Relaxed structures: Fm-3m Ni(111) on P63/mmc SrAgP(0001)

6 cells of Ni(111) on 2 of SrAgP(0001), with [1-21] along [2-1-10]; the film is strained by +3.4% and +3.4% in the plane and −3.8% along its normal. The learned potential PET-MAD placed the film on the substrate, for up to three pairs of terminations. DFT then relaxed up to 6 Å on each side of the interface, with the rest of the substrate held and the rest of the film rigid, and the same atoms of each slab alone.

The interface (12 Ag, 36 Ni, 12 P and 12 Sr atoms), relaxed in r2SCAN+rVV10:
72
Lattice="-2.197 3.8053 0 -6.591 -3.8053 0 0 0 50.4" pbc="T T F"
Ag -4.009 2.758 7.551
P -2.261 1.231 8.17
Sr -2.298 3.746 9.859
Sr -4.298 0.056 9.953
Ag -4.408 -2.545 11.88
P -6.574 -1.258 11.919
P -2.208 -1.274 12.017
Ag -2.17 1.282 11.963
Sr -4.394 0 14.004
Sr 0 0 14.004
P -4.394 -2.537 16.067
Ag -6.591 -1.268 16.067
Ag -2.197 -1.268 16.067
P -2.197 1.268 16.067
Sr -4.394 0 18.13
Sr 0 0 18.13
Ag -4.394 -2.537 20.193
P -6.591 -1.268 20.193
P -2.197 -1.268 20.193
Ag -2.197 1.268 20.193
Sr -4.394 0 22.256
Sr 0 0 22.256
P -4.394 -2.537 24.318
Ag -6.591 -1.268 24.318
Ag -2.197 -1.268 24.318
P -2.197 1.268 24.318
Sr -4.394 0 26.381
Sr 0 0 26.381
Ag -2.168 1.284 28.244
P -2.218 -1.274 28.281
P -6.61 -1.262 28.412
Ag -4.422 -2.535 28.671
Sr -3.986 0.255 30.456
Sr -2.551 3.594 30.476
Ag -6.489 -1.216 30.997
P -4.287 -2.458 31.651
Ni -5.802 -2.507 33.206
Ni -7.986 -1.241 33.207
Ni -3.478 -1.171 33.19
Ni -5.722 0.037 33.221
Ni -1.389 0.081 33.23
Ni -3.507 1.377 33.226
Ni -4.287 -2.464 35.167
Ni -6.494 -1.208 35.17
Ni -8.682 0.051 35.161
Ni -4.264 0.072 35.156
Ni -2.082 1.335 35.188
Ni -4.269 2.608 35.177
Ni -7.207 -2.467 37.129
Ni -5.018 -1.191 37.116
Ni -7.213 0.076 37.121
Ni -2.827 0.071 37.129
Ni -5.02 1.341 37.118
Ni -2.818 2.612 37.134
Ni -5.758 -2.45 39.095
Ni -7.955 -1.182 39.095
Ni -3.561 -1.182 39.095
Ni -5.758 0.087 39.095
Ni -1.364 0.087 39.095
Ni -3.561 1.355 39.095
Ni -6.49 -3.718 41.023
Ni -4.294 -2.45 41.023
Ni -6.49 -1.182 41.023
Ni -2.097 -1.182 41.023
Ni -4.294 0.087 41.023
Ni -2.096 1.355 41.023
Ni -7.223 -2.45 42.95
Ni -5.026 -1.182 42.95
Ni -7.223 0.087 42.95
Ni -2.829 0.087 42.95
Ni -5.026 1.355 42.95
Ni -2.829 2.624 42.95

The strained slab of Fm-3m Ni(111) alone (36 Ni atoms), relaxed in r2SCAN+rVV10:
36
Lattice="-2.197 3.8053 0 -6.591 -3.8053 0 0 0 23.04" pbc="T T F"
Ni -5.746 -2.465 6.644
Ni -7.943 -1.197 6.644
Ni -3.549 -1.197 6.644
Ni -5.746 0.071 6.644
Ni -1.352 0.071 6.644
Ni -3.549 1.34 6.644
Ni -6.475 -1.202 8.568
Ni -8.672 0.066 8.568
Ni -4.278 0.066 8.568
Ni -6.475 1.335 8.568
Ni -2.081 1.335 8.568
Ni -4.278 2.603 8.568
Ni -7.21 -2.466 10.522
Ni -5.013 -1.197 10.522
Ni -7.21 0.071 10.522
Ni -2.816 0.071 10.522
Ni -5.013 1.339 10.522
Ni -2.816 2.608 10.522
Ni -5.748 -2.462 12.484
Ni -7.945 -1.193 12.484
Ni -3.551 -1.193 12.484
Ni -5.748 0.075 12.484
Ni -1.354 0.075 12.484
Ni -3.551 1.344 12.484
Ni -6.48 -3.73 14.411
Ni -4.283 -2.462 14.411
Ni -6.48 -1.193 14.411
Ni -2.086 -1.193 14.411
Ni -4.283 0.075 14.411
Ni -2.086 1.344 14.411
Ni -7.212 -2.462 16.339
Ni -5.015 -1.193 16.339
Ni -7.212 0.075 16.339
Ni -2.818 0.075 16.339
Ni -5.015 1.344 16.339
Ni -2.818 2.612 16.339

The interface (12 Ag, 36 Ni, 12 P and 12 Sr atoms), relaxed in r2SCAN+rVV10:
72
Lattice="-2.197 3.8053 0 -6.591 -3.8053 0 0 0 50.4" pbc="T T F"
Sr -6.504 -3.753 6.997
Ag -4.511 2.468 8.45
P -2.196 1.269 8.523
Ag -6.507 -1.219 8.738
P -4.428 -2.555 8.885
Sr -4.352 0.024 10.687
Sr -2.23 3.785 10.747
Ag -4.394 -2.537 12.775
P -6.591 -1.268 12.775
P -2.197 -1.268 12.775
Ag -2.197 1.268 12.775
Sr -4.394 0 14.838
Sr 0 0 14.838
P -4.394 -2.537 16.901
Ag -6.591 -1.268 16.901
Ag -2.197 -1.268 16.901
P -2.197 1.268 16.901
Sr -4.394 0 18.964
Sr 0 0 18.964
Ag -4.394 -2.537 21.027
P -6.591 -1.268 21.027
P -2.197 -1.268 21.027
Ag -2.197 1.268 21.027
Sr -4.394 0 23.089
Sr 0 0 23.089
P -4.394 -2.537 25.152
Ag -6.591 -1.268 25.152
Ag -2.197 -1.268 25.152
P -2.197 1.268 25.152
Sr -4.362 0.025 27.217
Sr -0.046 -0.022 27.262
P -6.573 -1.248 29.067
Ag -4.462 -2.566 29.252
P -2.219 -1.271 29.276
Ag -2.099 1.332 29.507
Sr -4.47 -0.03 31.157
Ni -5.717 -2.853 33.727
Ni -1.349 -0.331 33.722
Ni -1.332 2.208 33.725
Ni -3.526 -1.613 33.768
Ni -5.75 -0.322 33.812
Ni -3.522 0.96 33.808
Ni -6.464 -1.606 35.683
Ni -4.259 -0.331 35.703
Ni -2.054 0.94 35.68
Ni -6.466 0.952 35.701
Ni -4.268 2.22 35.697
Ni -2.064 3.475 35.658
Ni -5.009 -1.583 37.649
Ni -7.205 -0.32 37.643
Ni -2.8 -0.308 37.648
Ni -0.605 0.948 37.642
Ni -5.004 0.959 37.649
Ni -2.797 2.224 37.642
Ni -5.744 -2.835 39.613
Ni -3.547 -1.566 39.613
Ni -5.744 -0.298 39.613
Ni -1.35 -0.298 39.613
Ni -3.547 0.97 39.613
Ni -1.35 2.239 39.613
Ni -6.476 -1.566 41.541
Ni -4.279 -0.298 41.541
Ni -6.476 0.97 41.541
Ni -2.082 0.97 41.541
Ni -4.279 2.239 41.541
Ni -2.082 3.507 41.541
Ni -5.011 -1.566 43.468
Ni -7.208 -0.298 43.468
Ni -2.814 -0.298 43.468
Ni -5.011 0.97 43.468
Ni -0.617 0.97 43.468
Ni -2.814 2.239 43.468

The slab of P63/mmc SrAgP(0001) alone (12 Ag, 12 P and 12 Sr atoms), relaxed in r2SCAN+rVV10:
36
Lattice="-2.197 3.8053 0 -6.591 -3.8053 0 0 0 38.4" pbc="T T F"
Sr -6.504 -3.753 7.232
Ag -4.511 2.468 8.685
P -2.196 1.269 8.758
Ag -6.507 -1.219 8.973
P -4.428 -2.555 9.12
Sr -4.352 0.024 10.922
Sr -2.23 3.785 10.982
Ag -4.394 -2.537 13.01
P -6.591 -1.268 13.01
P -2.197 -1.268 13.01
Ag -2.197 1.268 13.01
Sr -4.394 0 15.073
Sr 0 0 15.073
P -4.394 -2.537 17.136
Ag -6.591 -1.268 17.136
Ag -2.197 -1.268 17.136
P -2.197 1.268 17.136
Sr -4.394 0 19.199
Sr 0 0 19.199
Ag -4.394 -2.537 21.262
P -6.591 -1.268 21.262
P -2.197 -1.268 21.262
Ag -2.197 1.268 21.262
Sr -4.394 0 23.324
Sr 0 0 23.324
P -4.394 -2.537 25.387
Ag -6.591 -1.268 25.387
Ag -2.197 -1.268 25.387
P -2.197 1.268 25.387
Sr -4.366 0.017 27.403
Sr -0.039 -0.022 27.484
P -6.552 -1.245 29.326
Ag -4.473 -2.582 29.412
P -2.199 -1.268 29.697
Ag -2.083 1.335 29.71
Sr -4.488 -0.053 31.167
